Relaxed surfaces of ZrTa2N (P4/nmm)

Miller indices refer to the conventional cell with roughly a = 3.3 Å, c = 11.2 Å. A slab's termination, or an adsorbate's site, needn't be the most stable one. Unless it was free, the lattice is the bulk crystal's, which may come from another functional.

A (001) slab with O added as an adsorbate (8 N, 1 O, 16 Ta and 8 Zr atoms), relaxed in r2SCAN with the first 16 atoms held:
33
Lattice="6.6458 0 0 0 6.6458 0 0 0 23.9448" pbc="T T F"
N 0.831 0.831 6.2
N 4.154 0.831 6.2
N 0.831 4.154 6.2
N 4.154 4.154 6.2
Zr 2.492 2.492 6.401
Zr 5.815 2.492 6.401
Zr 2.492 5.815 6.401
Zr 5.815 5.815 6.401
Ta 0.831 0.831 8.358
Ta 4.154 0.831 8.358
Ta 0.831 4.154 8.358
Ta 4.154 4.154 8.358
Ta 2.492 2.492 9.908
Ta 5.815 2.492 9.908
Ta 2.492 5.815 9.908
Ta 5.815 5.815 9.908
Ta 0.831 0.894 11.524
Ta 0.831 4.091 11.524
Ta 4.154 0.816 11.55
Ta 4.154 4.169 11.55
Ta 2.365 5.815 13.094
Ta 5.942 5.815 13.094
Ta 2.517 2.492 13.159
Ta 5.79 2.492 13.159
Zr 4.154 0.828 15.017
Zr 4.154 4.157 15.017
N 2.71 5.815 15.071
N 5.597 5.815 15.071
N 2.38 2.492 15.301
N 5.928 2.492 15.301
Zr 0.831 0.745 15.501
Zr 0.831 4.24 15.501
O 0.831 5.815 16.768

A (001) slab with O added as an adsorbate (8 N, 1 O, 16 Ta and 8 Zr atoms), relaxed in r2SCAN with the first 16 atoms held:
33
Lattice="6.6458 0 0 0 6.6458 0 0 0 23.9448" pbc="T T F"
N 0.831 0.831 6.2
N 4.154 0.831 6.2
N 0.831 4.154 6.2
N 4.154 4.154 6.2
Zr 2.492 2.492 6.401
Zr 5.815 2.492 6.401
Zr 2.492 5.815 6.401
Zr 5.815 5.815 6.401
Ta 0.831 0.831 8.358
Ta 4.154 0.831 8.358
Ta 0.831 4.154 8.358
Ta 4.154 4.154 8.358
Ta 2.492 2.492 9.908
Ta 5.815 2.492 9.908
Ta 2.492 5.815 9.908
Ta 5.815 5.815 9.908
Ta 0.832 0.832 11.416
Ta 4.154 0.831 11.55
Ta 0.831 4.154 11.55
Ta 4.153 4.153 11.623
Ta 2.409 2.409 13.117
Ta 5.899 2.409 13.116
Ta 2.409 5.899 13.116
Ta 5.897 5.897 13.114
Zr 4.155 4.155 15.03
Zr 4.156 0.831 15.076
Zr 0.831 4.156 15.076
N 2.518 2.518 15.201
N 5.792 2.518 15.201
N 2.518 5.792 15.201
N 5.793 5.793 15.202
Zr 0.832 0.832 15.766
O 0.838 0.838 17.524

A (001) slab (8 N, 16 Ta and 8 Zr atoms), relaxed in r2SCAN with the first 16 atoms held:
32
Lattice="6.6458 0 0 0 6.6458 0 0 0 23.9448" pbc="T T F"
N 0.831 0.831 6.2
N 4.154 0.831 6.2
N 0.831 4.154 6.2
N 4.154 4.154 6.2
Zr 2.492 2.492 6.401
Zr 5.815 2.492 6.401
Zr 2.492 5.815 6.401
Zr 5.815 5.815 6.401
Ta 0.831 0.831 8.358
Ta 4.154 0.831 8.358
Ta 0.831 4.154 8.358
Ta 4.154 4.154 8.358
Ta 2.492 2.492 9.908
Ta 5.815 2.492 9.908
Ta 2.492 5.815 9.908
Ta 5.815 5.815 9.908
Ta 4.154 0.83 11.529
Ta 4.154 4.155 11.529
Ta 0.831 0.833 11.551
Ta 0.831 4.151 11.551
Ta 2.51 2.492 13.093
Ta 5.797 2.492 13.093
Ta 2.502 5.815 13.094
Ta 5.805 5.815 13.094
Zr 0.831 0.832 15.047
Zr 4.154 0.833 15.043
Zr 0.831 4.152 15.047
Zr 4.154 4.151 15.043
N 2.485 2.492 15.246
N 5.823 2.492 15.246
N 2.483 5.815 15.242
N 5.825 5.815 15.242
